Relaxed structures from a DFT study of Se on S's site in free-standing monolayer 1T-SnS2

They can include metastable forms and reference structures, such as a clean host or a free molecule. Learned potentials proposed many of the starting structures, and made any amorphous part.

A slab (S71SeSn36, charge +2), relaxed in r2SCAN+rVV10:
108
Lattice="21.931 0 0 -10.9655 18.9928 0 0 0 19" pbc="T T F"
S 0.029 4.192 7.727
S 18.215 4.205 7.738
S 3.777 4.263 7.723
S 14.486 4.27 7.754
S -1.834 7.413 7.765
S 1.847 7.395 7.797
S 5.507 7.398 7.843
S 16.416 7.396 7.823
S 5.454 1.045 7.939
S 7.333 4.209 7.892
S 10.944 4.21 7.908
S 9.14 7.38 7.881
S 12.766 7.399 7.868
S 7.311 10.54 7.876
S 10.966 10.537 7.885
S -3.666 10.575 7.863
S 0.004 10.579 7.854
S 3.66 10.562 7.868
S 14.613 10.555 7.886
S -5.49 13.738 7.919
S -1.827 13.742 7.914
S 1.837 13.749 7.919
S 5.479 13.725 7.91
S 9.138 13.675 7.88
S 12.797 13.713 7.91
S -3.662 16.893 7.947
S 10.967 16.875 7.948
S 1.704 1.037 8.005
S 12.833 1.048 7.966
S 20.118 0.977 7.952
S 9.144 1.051 7.953
S -7.335 16.903 7.96
S 0.016 16.898 7.957
S 3.688 16.92 7.983
S 7.308 16.881 7.953
S 16.593 1.06 8.056
Sn -1.851 3.239 9.077
Sn 2.003 3.267 9.06
Sn 16.252 3.285 9.101
Sn -3.662 6.385 9.228
Sn 0 6.378 9.212
Sn 5.528 3.163 9.349
Sn 7.317 6.335 9.343
Sn 3.68 6.37 9.271
Sn 14.586 6.376 9.305
Sn -5.484 9.521 9.329
Sn -1.828 9.526 9.296
Sn 1.826 9.519 9.308
Sn 5.481 9.496 9.335
Sn 9.133 3.164 9.399
Sn 12.737 3.165 9.379
Sn 10.95 6.336 9.361
Sn 9.135 9.486 9.356
Sn 12.788 9.498 9.358
Sn 7.296 12.621 9.358
Sn 10.976 12.621 9.363
Sn -7.307 12.657 9.374
Sn -3.654 12.676 9.369
Sn 0.001 12.677 9.365
Sn 3.652 12.659 9.367
Sn 9.138 15.711 9.364
Sn -5.482 15.827 9.412
Sn -1.825 15.83 9.412
Sn 1.832 15.831 9.425
Sn 5.487 15.794 9.422
Sn 12.794 15.787 9.409
Sn -7.316 18.981 9.441
Sn -3.653 18.984 9.416
Sn 0.001 18.985 9.43
Sn 7.397 18.872 9.515
Sn 10.911 18.872 9.504
Sn 3.667 18.988 9.48
S -1.829 5.25 10.622
S 1.773 5.193 10.661
S 16.502 5.202 10.695
S -0.007 8.411 10.741
S 3.554 2.179 10.775
S 14.702 2.187 10.809
S 5.44 5.275 10.777
S 9.128 5.281 10.839
S 12.822 5.28 10.805
S -3.645 8.416 10.755
S 3.623 8.41 10.779
S 7.293 8.427 10.812
S 10.968 8.43 10.826
S 14.648 8.417 10.807
S -5.475 11.594 10.829
S -1.825 11.588 10.812
S 1.822 11.59 10.816
S 5.466 11.573 10.825
S 9.134 11.582 10.825
S 12.805 11.579 10.837
S 10.972 14.707 10.849
S 7.287 2.118 10.867
S 10.97 2.118 10.882
S 7.305 14.702 10.851
S -7.311 14.762 10.869
S -3.656 14.767 10.867
S 0.002 14.764 10.869
S 3.66 14.762 10.875
S 9.145 17.701 10.934
S -9.149 17.936 10.92
S -5.491 17.948 10.892
S -1.83 17.939 10.889
S 1.836 17.947 10.914
S 5.52 17.951 10.939
S 18.999 1.969 11.102
Se -0.663 1.942 11.277

A slab (S71SeSn36, charge +2), relaxed in r2SCAN+rVV10:
108
Lattice="21.931 0 0 -10.9655 18.9928 0 0 0 19" pbc="T T F"
S 5.482 1.118 7.765
S 9.16 1.077 7.844
S 7.406 4.319 7.784
S 12.756 13.587 7.784
S -5.49 13.687 7.844
S -7.365 16.853 7.765
S -3.63 16.868 7.792
S 12.808 1.056 7.936
S 10.988 4.24 7.898
S 14.613 4.226 7.945
S 12.785 7.391 7.927
S 16.44 7.391 7.944
S -3.648 10.539 7.936
S 14.615 10.523 7.897
S -1.804 13.694 7.912
S 0.031 16.874 7.912
S 16.456 1.049 8.006
S 1.735 1.108 8.034
S 18.245 4.239 7.987
S -1.818 7.383 8.006
S 5.445 7.368 8.027
S 9.13 7.418 7.952
S 0.02 10.528 8.003
S 3.653 10.539 8.041
S 10.934 10.543 7.952
S 7.295 10.561 8.026
S 1.851 13.704 7.994
S 5.493 13.726 8.041
S 9.135 13.759 8.027
S 3.686 16.877 8.003
S 20.101 1.069 8.088
S 3.565 4.105 8.123
S -0.013 4.216 8.087
S 1.83 7.344 8.073
S 7.348 16.902 8.073
S 11.021 17.019 8.124
Sn 5.673 3.277 9.133
Sn 12.792 15.608 9.133
Sn -7.25 18.959 9.104
Sn -5.446 15.804 9.243
Sn -3.616 18.973 9.244
Sn 9.184 3.174 9.324
Sn 14.637 12.619 9.324
Sn -1.807 15.816 9.338
Sn 14.611 0.002 9.45
Sn 12.785 3.169 9.399
Sn 16.393 3.179 9.447
Sn 10.969 6.342 9.395
Sn 14.605 6.341 9.412
Sn 7.331 6.381 9.423
Sn 18.237 6.373 9.447
Sn -1.834 9.504 9.45
Sn 12.786 9.489 9.395
Sn 16.441 9.502 9.398
Sn 10.933 12.62 9.423
Sn -3.64 12.654 9.364
Sn 0.008 12.658 9.441
Sn 1.836 15.823 9.441
Sn 0.014 18.984 9.365
Sn 18.244 0.021 9.533
Sn 19.981 3.236 9.508
Sn -0.033 6.349 9.532
Sn 1.825 9.497 9.512
Sn 5.472 9.505 9.504
Sn 9.132 9.5 9.458
Sn 3.652 12.664 9.502
Sn 7.298 12.667 9.504
Sn 5.481 15.83 9.513
Sn -0.06 0.113 9.627
Sn 1.699 3.161 9.625
Sn 3.646 6.335 9.553
Sn 9.13 15.835 9.553
S -5.508 17.952 10.645
S 7.212 2.098 10.716
S -7.348 14.864 10.716
S 10.912 2.103 10.837
S 9.122 5.242 10.835
S 12.815 11.638 10.835
S -5.503 11.658 10.836
S -3.686 14.803 10.783
S -1.869 17.95 10.783
S 14.562 2.121 10.904
S 5.515 5.162 10.856
S 12.766 5.279 10.868
S 16.407 5.3 10.901
S 7.315 8.425 10.94
S 10.97 8.439 10.887
S -3.693 8.488 10.904
S 14.605 8.464 10.868
S -1.851 11.631 10.888
S 9.155 11.612 10.94
S -0.032 14.791 10.874
S 11.081 14.802 10.857
S 1.795 17.946 10.888
S 18.174 2.144 10.966
S -1.908 5.348 10.966
S 1.845 5.26 11.035
S 3.664 8.437 10.993
S -0.016 8.455 10.969
S 1.812 11.617 10.954
S 5.483 11.607 10.974
S 3.638 14.781 10.955
S 7.318 14.767 10.993
S 5.463 17.945 10.969
S 9.159 17.93 11.036
S 3.165 1.504 11.188
Se -0.208 2.232 11.235
S -8.862 18.66 11.188

A slab (S71SeSn36), relaxed in r2SCAN+rVV10:
108
Lattice="21.931 0 0 -10.9655 18.9928 0 0 0 19" pbc="T T F"
S 5.474 1.055 7.942
S 9.135 1.055 7.917
S 12.796 1.055 7.916
S 16.457 1.056 7.941
S 7.305 4.219 7.926
S 10.965 4.22 7.913
S 14.625 4.219 7.923
S -1.823 7.378 7.941
S 1.824 7.378 7.942
S 5.479 7.383 7.925
S 9.136 7.385 7.913
S 12.795 7.385 7.913
S 16.452 7.383 7.923
S -3.653 10.549 7.916
S 0 10.547 7.92
S 3.653 10.549 7.916
S 7.31 10.552 7.912
S 10.965 10.554 7.912
S 14.621 10.552 7.912
S -5.484 13.721 7.916
S -1.828 13.717 7.911
S 1.828 13.717 7.911
S 5.484 13.72 7.915
S 9.139 13.722 7.923
S 12.792 13.722 7.923
S -7.314 16.891 7.942
S -3.659 16.885 7.921
S 0 16.883 7.912
S 3.659 16.885 7.919
S 7.315 16.89 7.94
S 1.817 1.062 7.991
S 20.115 1.062 7.991
S -0.001 4.207 7.991
S 3.648 4.216 7.96
S 18.283 4.216 7.957
S 10.966 16.893 7.957
Sn 3.658 -0.001 9.426
Sn 7.312 0 9.391
Sn 10.965 0 9.379
Sn 14.619 0 9.389
Sn 18.274 -0.001 9.425
Sn 5.491 3.165 9.408
Sn 9.14 3.165 9.383
Sn 12.79 3.165 9.382
Sn 16.438 3.166 9.405
Sn -3.66 6.339 9.406
Sn 0.001 6.334 9.425
Sn 3.661 6.339 9.408
Sn 7.313 6.332 9.387
Sn 10.965 6.332 9.377
Sn 14.618 6.333 9.386
Sn -5.484 9.499 9.381
Sn -1.828 9.498 9.389
Sn 1.828 9.498 9.39
Sn 5.484 9.499 9.382
Sn 9.138 9.496 9.377
Sn 12.792 9.497 9.377
Sn -7.309 12.66 9.381
Sn -3.655 12.662 9.378
Sn 0 12.662 9.377
Sn 3.655 12.662 9.377
Sn 7.309 12.66 9.381
Sn 10.965 12.66 9.385
Sn -9.134 15.82 9.406
Sn -5.482 15.827 9.39
Sn -1.827 15.827 9.378
Sn 1.827 15.827 9.377
Sn 5.482 15.826 9.389
Sn 9.133 15.82 9.406
Sn 1.845 3.177 9.457
Sn 20.084 3.176 9.457
Sn 10.966 18.973 9.457
S 10.966 2.11 10.846
S 9.143 5.278 10.848
S 12.789 5.277 10.846
S 7.313 8.445 10.847
S 10.966 8.442 10.842
S 14.617 8.445 10.846
S -5.482 11.607 10.845
S -1.828 11.612 10.846
S 1.828 11.612 10.846
S 5.482 11.608 10.845
S 9.137 11.603 10.846
S 12.794 11.603 10.846
S -3.651 14.769 10.847
S 0 14.772 10.842
S 3.651 14.77 10.846
S -1.822 17.935 10.848
S 1.823 17.935 10.847
S 3.69 2.11 10.897
S 7.327 2.109 10.86
S 14.605 2.109 10.858
S 18.24 2.11 10.895
S -1.846 5.306 10.895
S 1.845 5.306 10.896
S 5.494 5.283 10.866
S 16.437 5.282 10.864
S -3.662 8.455 10.858
S 0 8.456 10.867
S 3.662 8.456 10.859
S -7.302 14.759 10.858
S 7.301 14.759 10.857
S 10.965 14.759 10.864
S -9.12 17.907 10.895
S -5.469 17.93 10.868
S 5.47 17.93 10.866
S 9.12 17.907 10.895
Se 0 2.11 11.089

A slab (S71SeSn36, charge +1, net moment 1 μB), relaxed in r2SCAN+rVV10:
108
Lattice="21.931 0 0 -10.9655 18.9928 0 0 0 19" pbc="T T F"
S 16.445 1.064 7.934
S 20.112 1.057 7.943
S 5.49 7.386 7.948
S 7.322 10.547 7.947
S 5.481 13.711 7.932
S 3.642 16.88 7.936
S 7.315 16.878 7.926
S 5.48 1.046 7.996
S 9.128 1.048 7.982
S 1.833 1.061 7.992
S 12.783 1.059 7.956
S 0.009 4.219 7.98
S 3.664 4.221 7.966
S 7.317 4.218 7.963
S 10.967 4.228 7.97
S 14.614 4.24 7.967
S 18.261 4.242 7.95
S -1.83 7.39 8.004
S 1.822 7.386 7.971
S 9.152 7.388 7.967
S 12.802 7.397 7.998
S 16.443 7.402 8.006
S -0.016 10.549 7.998
S 3.646 10.548 7.951
S 10.985 10.55 7.989
S -3.66 10.555 8.038
S 14.628 10.555 8.029
S -5.483 13.717 8.045
S -1.846 13.714 8.021
S 1.806 13.711 7.966
S 9.156 13.705 7.952
S 12.809 13.706 8.004
S -7.305 16.882 8.021
S -3.668 16.877 8.021
S -0.022 16.876 7.981
S 10.981 16.864 7.955
Sn 10.966 -0.002 9.437
Sn 1.859 3.187 9.443
Sn 5.499 3.174 9.438
Sn 9.141 3.167 9.434
Sn 12.789 3.163 9.43
Sn 16.432 3.162 9.416
Sn 20.073 3.174 9.387
Sn 3.671 6.344 9.424
Sn 7.316 6.334 9.423
Sn 1.832 9.501 9.441
Sn 5.486 9.5 9.407
Sn 9.139 9.496 9.437
Sn 3.654 12.663 9.408
Sn 7.307 12.659 9.404
Sn 1.825 15.826 9.424
Sn 5.476 15.824 9.389
Sn 9.127 15.814 9.409
Sn 3.65 18.988 9.401
Sn 7.298 18.984 9.395
Sn 10.956 18.961 9.4
Sn 3.662 0.005 9.479
Sn 7.315 0.002 9.475
Sn 0.01 6.338 9.456
Sn 10.966 6.331 9.451
Sn 14.618 6.332 9.471
Sn 18.267 6.339 9.454
Sn -5.483 9.501 9.501
Sn -1.825 9.5 9.489
Sn 12.796 9.498 9.487
Sn -7.307 12.659 9.501
Sn -3.653 12.663 9.513
Sn 0 12.663 9.469
Sn 10.965 12.658 9.458
Sn -5.48 15.827 9.509
Sn -1.826 15.827 9.486
Sn 12.793 15.813 9.459
S 3.677 2.127 10.923
S 7.318 2.123 10.917
S 10.968 2.111 10.904
S 14.622 2.1 10.884
S 18.272 2.104 10.869
S -1.823 5.256 10.911
S 1.852 5.295 10.908
S 5.49 5.286 10.894
S 9.135 5.277 10.903
S 12.791 5.264 10.916
S 16.457 5.255 10.912
S 0.014 8.437 10.928
S 3.669 8.449 10.891
S 7.306 8.445 10.888
S 10.956 8.439 10.922
S 1.846 11.608 10.907
S 5.484 11.608 10.875
S 9.123 11.611 10.898
S 12.781 11.612 10.948
S 0.019 14.777 10.927
S 3.665 14.773 10.874
S 7.299 14.77 10.868
S 10.947 14.782 10.907
S -9.156 17.944 10.925
S -1.816 17.948 10.933
S 1.839 17.939 10.888
S 5.483 17.934 10.86
S 9.125 17.928 10.869
S -3.648 8.425 10.954
S 14.621 8.432 10.952
S -5.484 11.605 10.978
S -1.813 11.605 10.958
S -7.326 14.781 10.963
S -3.648 14.779 10.97
S -5.484 17.95 10.953
Se 0.005 2.113 11.074

A slab (S71SeSn36, charge +1, net moment 1 μB), relaxed in r2SCAN+rVV10:
108
Lattice="21.931 0 0 -10.9655 18.9928 0 0 0 19" pbc="T T F"
S 3.668 4.227 7.932
S 18.265 4.222 7.948
S -1.83 7.385 7.938
S 1.827 7.383 7.945
S 5.489 7.385 7.947
S 16.439 7.384 7.942
S 14.614 10.547 7.942
S -3.656 10.551 7.934
S 0.002 10.553 7.939
S 3.657 10.55 7.949
S -5.484 13.718 7.935
S -1.822 13.722 7.94
S 1.833 13.724 7.95
S 9.135 13.711 7.949
S 12.788 13.71 7.941
S -7.313 16.882 7.941
S -3.654 16.886 7.944
S 10.962 16.874 7.949
S 1.82 1.051 7.957
S 5.479 1.056 7.951
S 9.137 1.058 7.957
S 12.796 1.055 7.962
S 16.454 1.055 7.969
S 20.111 1.059 7.982
S -0.007 4.217 7.953
S 7.313 4.225 7.951
S 10.961 4.223 7.956
S 14.613 4.221 7.952
S 9.135 7.383 7.958
S 12.785 7.382 7.954
S 7.311 10.546 7.952
S 10.959 10.545 7.952
S 5.484 13.721 7.956
S 0.006 16.886 7.953
S 3.662 16.888 7.963
S 7.312 16.889 7.967
Sn 14.616 0 9.439
Sn 1.85 3.18 9.379
Sn 5.493 3.164 9.412
Sn 9.14 3.163 9.423
Sn 12.787 3.166 9.422
Sn 16.434 3.174 9.42
Sn 20.078 3.192 9.417
Sn -3.665 6.346 9.41
Sn -0.007 6.343 9.412
Sn 3.658 6.342 9.408
Sn 7.31 6.331 9.433
Sn 10.963 6.328 9.433
Sn 14.615 6.333 9.421
Sn -5.485 9.5 9.403
Sn -1.83 9.502 9.402
Sn 1.823 9.502 9.41
Sn 5.481 9.5 9.417
Sn 9.135 9.495 9.43
Sn 12.791 9.495 9.419
Sn -7.309 12.658 9.402
Sn -3.654 12.662 9.396
Sn -0.001 12.663 9.41
Sn 3.652 12.662 9.418
Sn 7.308 12.657 9.416
Sn 10.964 12.656 9.417
Sn -5.48 15.823 9.407
Sn -1.827 15.826 9.414
Sn 1.825 15.826 9.43
Sn 5.481 15.823 9.436
Sn 9.137 15.81 9.418
Sn 12.8 15.81 9.411
Sn -7.306 18.981 9.418
Sn -3.653 18.987 9.418
Sn -0.002 18.991 9.424
Sn 7.308 18.991 9.445
Sn 10.974 18.957 9.422
S 3.648 2.112 10.881
S 7.305 2.108 10.889
S 10.963 2.109 10.893
S 14.618 2.115 10.897
S 18.265 2.118 10.902
S -1.842 5.297 10.88
S 1.826 5.273 10.877
S 5.469 5.27 10.882
S 9.131 5.27 10.894
S 12.792 5.273 10.891
S 16.448 5.281 10.883
S -0.003 8.445 10.875
S 3.65 8.44 10.883
S 7.301 8.44 10.891
S 10.962 8.44 10.891
S 14.622 8.444 10.881
S -3.659 8.451 10.873
S -5.483 11.607 10.871
S -1.832 11.607 10.872
S 1.824 11.606 10.88
S 5.48 11.606 10.887
S 9.135 11.607 10.887
S 12.795 11.606 10.88
S -7.305 14.763 10.874
S -3.658 14.767 10.874
S -0.005 14.768 10.884
S 3.652 14.768 10.892
S 7.312 14.765 10.893
S 10.968 14.767 10.881
S -9.127 17.912 10.884
S -5.482 17.934 10.88
S -1.831 17.934 10.886
S 1.823 17.936 10.895
S 5.481 17.936 10.904
S 9.137 17.92 10.902
Se -0.006 2.106 11.068

A slab (S71SeSn36, charge +2), relaxed in HSE06:
108
Lattice="21.9573 0 0 -10.9787 19.0156 0 0 0 19" pbc="T T F"
S 0.028 4.189 7.742
S 18.244 4.205 7.732
S 3.788 4.273 7.718
S 14.494 4.282 7.721
S -1.833 7.417 7.765
S 1.848 7.4 7.8
S 5.513 7.412 7.839
S 12.777 7.415 7.845
S 16.439 7.405 7.805
S 5.459 1.047 7.944
S 9.151 1.052 7.947
S 7.34 4.217 7.885
S 10.951 4.218 7.889
S 9.146 7.394 7.867
S -3.667 10.589 7.855
S 0.004 10.59 7.853
S 3.662 10.575 7.867
S 7.318 10.559 7.871
S 10.976 10.559 7.874
S 14.631 10.574 7.872
S 5.484 13.744 7.911
S 9.149 13.7 7.883
S 12.812 13.738 7.91
S -5.495 13.76 7.917
S -1.828 13.76 7.913
S 1.838 13.766 7.919
S -3.668 16.915 7.95
S 1.701 1.044 8.031
S 12.845 1.049 7.952
S 20.148 0.976 7.967
S -7.346 16.931 7.971
S 0.015 16.918 7.954
S 3.693 16.943 7.982
S 7.32 16.903 7.96
S 10.982 16.904 7.965
S 16.62 1.063 8.057
Sn 2.02 3.279 9.047
Sn -1.858 3.237 9.072
Sn 16.256 3.296 9.053
Sn -3.668 6.389 9.203
Sn 0 6.381 9.202
Sn 5.541 3.169 9.334
Sn 12.746 3.171 9.343
Sn 7.327 6.347 9.32
Sn 10.962 6.348 9.325
Sn 3.688 6.383 9.254
Sn 14.599 6.39 9.263
Sn -5.492 9.533 9.297
Sn -1.83 9.536 9.276
Sn 1.828 9.53 9.292
Sn 5.488 9.512 9.317
Sn 9.145 9.502 9.33
Sn 12.802 9.514 9.324
Sn 7.305 12.64 9.342
Sn 10.989 12.64 9.345
Sn -3.659 12.692 9.349
Sn 0.001 12.693 9.349
Sn 9.144 3.17 9.373
Sn -7.315 12.674 9.351
Sn 3.655 12.676 9.35
Sn 9.149 15.733 9.36
Sn -5.489 15.848 9.401
Sn -1.828 15.85 9.397
Sn 5.493 15.816 9.409
Sn 12.811 15.809 9.404
Sn 1.833 15.852 9.407
Sn -7.322 19.009 9.44
Sn -3.657 19.009 9.401
Sn 0 19.01 9.406
Sn 14.648 0 9.457
Sn 7.41 18.893 9.509
Sn 10.921 18.895 9.518
S 1.782 5.2 10.633
S 16.509 5.207 10.64
S -1.837 5.252 10.595
S 3.576 2.191 10.749
S 5.451 5.286 10.742
S 12.837 5.291 10.748
S -3.654 8.424 10.713
S -0.009 8.42 10.709
S 3.63 8.424 10.746
S 7.304 2.125 10.833
S 10.983 2.126 10.838
S 14.708 2.201 10.756
S 9.143 5.292 10.794
S 7.305 8.44 10.774
S 10.983 8.442 10.778
S 14.662 8.428 10.754
S -5.483 11.605 10.787
S -1.83 11.6 10.776
S 1.823 11.604 10.784
S 5.473 11.589 10.793
S 9.146 11.596 10.789
S 12.821 11.591 10.796
S 7.31 14.72 10.824
S 10.987 14.723 10.824
S -7.317 14.777 10.84
S -3.659 14.783 10.835
S 0.001 14.783 10.837
S 3.662 14.782 10.843
S 9.149 17.72 10.922
S -9.155 17.958 10.905
S -5.493 17.972 10.867
S -1.829 17.963 10.856
S 1.837 17.974 10.876
S 5.522 17.978 10.906
S 19.029 1.962 11.084
Se -0.679 1.925 11.282

A slab (S71SeSn36, charge +2), relaxed in HSE06:
108
Lattice="21.9573 0 0 -10.9787 19.0156 0 0 0 19" pbc="T T F"
S 5.481 1.118 7.779
S 9.163 1.078 7.846
S 7.423 4.325 7.77
S 12.775 13.594 7.771
S -5.501 13.71 7.846
S -7.376 16.879 7.779
S -3.643 16.893 7.801
S 12.82 1.057 7.926
S 11.004 4.243 7.89
S 14.634 4.23 7.938
S 9.146 7.424 7.938
S 12.805 7.397 7.918
S 16.463 7.396 7.938
S 14.636 10.533 7.89
S -3.654 10.553 7.926
S 10.952 10.553 7.938
S -1.813 13.715 7.901
S 0.024 16.898 7.901
S 16.479 1.051 7.999
S 18.273 4.24 7.987
S -1.819 7.388 7.999
S 5.452 7.372 8.013
S 0.018 10.539 7.984
S 3.657 10.549 8.016
S 7.307 10.572 8.003
S 1.85 13.722 7.97
S 5.502 13.744 8.016
S 9.15 13.777 8.014
S 3.69 16.9 7.984
S 1.734 1.111 8.052
S 20.131 1.07 8.098
S 3.571 4.099 8.14
S -0.01 4.215 8.098
S 1.834 7.345 8.065
S 7.365 16.924 8.065
S 11.044 17.043 8.141
Sn 5.693 3.29 9.109
Sn 12.806 15.61 9.11
Sn -7.266 18.985 9.103
Sn -5.456 15.825 9.24
Sn -3.624 18.998 9.24
Sn 9.201 3.178 9.305
Sn 14.656 12.627 9.305
Sn -3.645 12.669 9.342
Sn -1.811 15.836 9.318
Sn 0.014 19.007 9.342
Sn 14.629 0.001 9.42
Sn 12.804 3.172 9.375
Sn 16.414 3.181 9.428
Sn 10.986 6.349 9.37
Sn 14.625 6.346 9.39
Sn 7.344 6.394 9.396
Sn 18.261 6.379 9.428
Sn -1.835 9.515 9.42
Sn 9.144 9.511 9.425
Sn 12.804 9.496 9.371
Sn 16.463 9.51 9.375
Sn 10.943 12.628 9.396
Sn 0.008 12.673 9.404
Sn 1.837 15.842 9.404
Sn 18.265 0.019 9.514
Sn 20.006 3.239 9.5
Sn 3.654 6.342 9.534
Sn -0.033 6.357 9.514
Sn 1.827 9.508 9.476
Sn 5.48 9.517 9.465
Sn 3.657 12.679 9.457
Sn 7.306 12.681 9.465
Sn 5.488 15.848 9.477
Sn 9.142 15.849 9.535
Sn -0.061 0.118 9.635
Sn 1.698 3.162 9.634
S -5.522 17.977 10.628
S 7.224 2.112 10.685
S -7.365 14.872 10.686
S 10.931 2.105 10.799
S 5.535 5.181 10.817
S 9.136 5.252 10.794
S 12.783 5.284 10.829
S 10.982 8.449 10.843
S 14.624 8.472 10.829
S -1.849 11.645 10.842
S 12.828 11.647 10.795
S -5.506 11.666 10.8
S -3.688 14.817 10.752
S -0.028 14.806 10.826
S 11.089 14.802 10.818
S -1.868 17.971 10.752
S 1.799 17.964 10.842
S 14.58 2.119 10.864
S 18.192 2.143 10.936
S 16.428 5.305 10.865
S -1.909 5.358 10.935
S 7.325 8.442 10.892
S -3.694 8.499 10.864
S -0.014 8.47 10.925
S 3.67 8.454 10.945
S 1.816 11.632 10.898
S 5.487 11.622 10.917
S 9.16 11.621 10.892
S 3.642 14.796 10.898
S 7.322 14.779 10.946
S 5.466 17.962 10.925
S 1.849 5.275 11.008
S 9.164 17.947 11.009
S 3.151 1.509 11.179
Se -0.216 2.238 11.23
S -8.882 18.701 11.181

A slab (S71SeSn36, charge +1, net moment 1 μB), relaxed in HSE06:
108
Lattice="21.9573 0 0 -10.9787 19.0156 0 0 0 19" pbc="T T F"
S 3.749 4.274 7.844
S -0.025 4.201 7.93
S -1.834 7.399 7.949
S 1.781 1.041 7.965
S 5.481 1.059 7.978
S 9.151 1.059 8.009
S 12.816 1.057 8.025
S 16.482 1.057 8.032
S 20.141 1.05 8.027
S 7.344 4.229 7.973
S 10.985 4.224 8.005
S 14.633 4.223 8
S 18.275 4.225 7.963
S 1.832 7.395 7.954
S 5.508 7.413 7.965
S 9.157 7.397 7.99
S 12.805 7.393 7.993
S 16.456 7.398 7.972
S -3.661 10.57 7.973
S 0.004 10.571 7.979
S 3.665 10.569 7.994
S 7.323 10.568 7.997
S 10.977 10.56 7.993
S 14.634 10.562 7.98
S -5.489 13.736 7.98
S -1.825 13.742 7.993
S 1.835 13.742 8.007
S 5.492 13.739 8.014
S 9.145 13.727 7.999
S 12.805 13.724 7.981
S -7.323 16.903 7.973
S -3.658 16.909 7.994
S 0.006 16.909 8.014
S 3.668 16.91 8.027
S 7.323 16.909 8.026
S 10.971 16.89 7.988
Sn 1.948 3.243 9.165
Sn 5.526 3.173 9.397
Sn 16.448 3.179 9.449
Sn 20.084 3.202 9.394
Sn 7.332 6.346 9.428
Sn 14.632 6.345 9.442
Sn -3.674 6.362 9.408
Sn -0.011 6.36 9.391
Sn 3.679 6.374 9.384
Sn -5.491 9.516 9.426
Sn -1.832 9.52 9.417
Sn 1.828 9.522 9.427
Sn 5.495 9.518 9.441
Sn 9.153 9.508 9.448
Sn 12.81 9.507 9.442
Sn -7.314 12.671 9.431
Sn -3.658 12.681 9.433
Sn 0 12.684 9.446
Sn 10.981 12.665 9.445
Sn -5.485 15.841 9.434
Sn 12.816 15.82 9.428
Sn -7.316 18.998 9.423
Sn -3.653 19.009 9.447
Sn 14.636 -0.002 9.483
Sn 9.161 3.171 9.452
Sn 12.806 3.171 9.465
Sn 10.982 6.341 9.451
Sn 3.658 12.681 9.457
Sn 7.318 12.671 9.457
Sn -1.827 15.847 9.454
Sn 1.83 15.848 9.47
Sn 5.487 15.843 9.476
Sn 9.144 15.818 9.454
Sn 0.002 19.013 9.469
Sn 7.316 19.006 9.489
Sn 10.974 18.954 9.452
S 3.564 2.148 10.801
S 1.812 5.201 10.782
S -1.83 5.295 10.842
S 5.46 5.27 10.844
S 7.292 2.118 10.89
S 10.973 2.115 10.917
S 14.649 2.121 10.922
S 18.33 2.122 10.918
S 9.137 5.282 10.896
S 12.812 5.286 10.904
S 16.483 5.288 10.882
S 0.004 8.438 10.863
S 3.647 8.43 10.875
S 7.311 8.442 10.891
S -3.653 8.454 10.868
S 10.98 8.451 10.898
S 14.647 8.453 10.887
S -5.485 11.621 10.882
S -1.829 11.615 10.883
S 1.827 11.613 10.896
S 5.485 11.611 10.906
S 9.15 11.616 10.902
S 12.815 11.62 10.89
S -7.314 14.788 10.882
S -3.664 14.792 10.891
S -0.003 14.788 10.909
S 3.659 14.786 10.921
S 7.323 14.782 10.918
S 10.986 14.786 10.892
S -9.137 17.942 10.878
S 9.152 17.943 10.929
S -5.501 17.971 10.885
S -1.838 17.961 10.909
S 1.828 17.96 10.927
S 5.494 17.96 10.935
Se -0.122 2.049 11.156
